Relaxed structures from a DFT study of a free-standing 1.68 nm diameter [100] nanowire of Ir (Fm-3m); 60 atoms per repeat

They can include metastable forms, forms that only their symmetry keeps from distorting, and reference structures, such as a clean host or a free molecule. Many lattices were held, and may come from another functional.

A wire (60 Ir atoms), relaxed in PBEsol:
60
Lattice="3.8524 0 0 0 27.6 0 0 -13.8 23.9023" pbc="T F F"
Ir 0 5.581 4.022
Ir 0 8.219 4.022
Ir 1.926 6.9 5.062
Ir 1.926 4.27 5.294
Ir 1.926 9.53 5.294
Ir 0 2.927 6.593
Ir 0 5.55 6.597
Ir 0 8.25 6.597
Ir 0 10.873 6.593
Ir 1.926 4.171 7.919
Ir 1.926 6.9 7.921
Ir 1.926 9.629 7.919
Ir 1.926 1.541 7.978
Ir 1.926 12.259 7.978
Ir 0 2.868 9.222
Ir 0 10.932 9.222
Ir 0 0.242 9.321
Ir 0 5.557 9.254
Ir 0 8.243 9.254
Ir 0 13.558 9.321
Ir 1.926 -1.029 10.633
Ir 1.926 1.546 10.601
Ir 1.926 4.203 10.609
Ir 1.926 6.9 10.609
Ir 1.926 9.597 10.609
Ir 1.926 12.254 10.601
Ir 1.926 14.829 10.633
Ir 0 0.011 11.951
Ir 0 2.87 11.951
Ir 0 5.558 11.951
Ir 0 8.242 11.951
Ir 0 10.93 11.951
Ir 0 13.789 11.951
Ir 1.926 -1.029 13.27
Ir 1.926 1.546 13.302
Ir 1.926 4.203 13.294
Ir 1.926 6.9 13.293
Ir 1.926 9.597 13.294
Ir 1.926 12.254 13.302
Ir 1.926 14.829 13.27
Ir 0 0.242 14.581
Ir 0 5.557 14.648
Ir 0 8.243 14.648
Ir 0 13.558 14.581
Ir 0 2.868 14.68
Ir 0 10.932 14.68
Ir 1.926 1.541 15.924
Ir 1.926 12.259 15.924
Ir 1.926 4.171 15.984
Ir 1.926 6.9 15.982
Ir 1.926 9.629 15.984
Ir 0 2.927 17.31
Ir 0 5.55 17.305
Ir 0 8.25 17.305
Ir 0 10.873 17.31
Ir 1.926 4.27 18.609
Ir 1.926 9.53 18.609
Ir 1.926 6.9 18.84
Ir 0 5.581 19.88
Ir 0 8.219 19.88

A wire (60 Ir atoms), relaxed in r2SCAN:
60
Lattice="3.8524 0 0 0 27.6 0 0 -13.8 23.9023" pbc="T F F"
Ir 0 5.574 3.969
Ir 0 8.226 3.969
Ir 1.926 6.9 5.006
Ir 1.926 4.252 5.249
Ir 1.926 9.548 5.249
Ir 0 2.907 6.556
Ir 0 5.542 6.561
Ir 0 8.258 6.561
Ir 0 10.893 6.556
Ir 1.926 4.149 7.897
Ir 1.926 6.9 7.899
Ir 1.926 9.651 7.897
Ir 1.926 1.505 7.958
Ir 1.926 12.295 7.958
Ir 0 2.845 9.2
Ir 0 5.549 9.233
Ir 0 8.251 9.233
Ir 0 10.955 9.2
Ir 0 0.198 9.303
Ir 0 13.602 9.303
Ir 1.926 -1.082 10.626
Ir 1.926 1.51 10.593
Ir 1.926 4.182 10.601
Ir 1.926 6.9 10.606
Ir 1.926 9.618 10.601
Ir 1.926 12.29 10.593
Ir 1.926 14.882 10.626
Ir 0 -0.045 11.951
Ir 0 2.848 11.951
Ir 0 5.555 11.951
Ir 0 8.246 11.951
Ir 0 10.952 11.951
Ir 0 13.845 11.951
Ir 1.926 -1.082 13.277
Ir 1.926 1.51 13.309
Ir 1.926 4.182 13.302
Ir 1.926 6.9 13.297
Ir 1.926 9.618 13.302
Ir 1.926 12.29 13.309
Ir 1.926 14.882 13.277
Ir 0 0.198 14.599
Ir 0 13.602 14.599
Ir 0 2.845 14.703
Ir 0 5.549 14.669
Ir 0 8.251 14.669
Ir 0 10.955 14.703
Ir 1.926 1.505 15.944
Ir 1.926 12.295 15.944
Ir 1.926 4.149 16.006
Ir 1.926 6.9 16.003
Ir 1.926 9.651 16.006
Ir 0 2.907 17.346
Ir 0 5.542 17.342
Ir 0 8.258 17.342
Ir 0 10.893 17.346
Ir 1.926 4.252 18.653
Ir 1.926 9.548 18.653
Ir 1.926 6.9 18.897
Ir 0 5.574 19.933
Ir 0 8.226 19.933
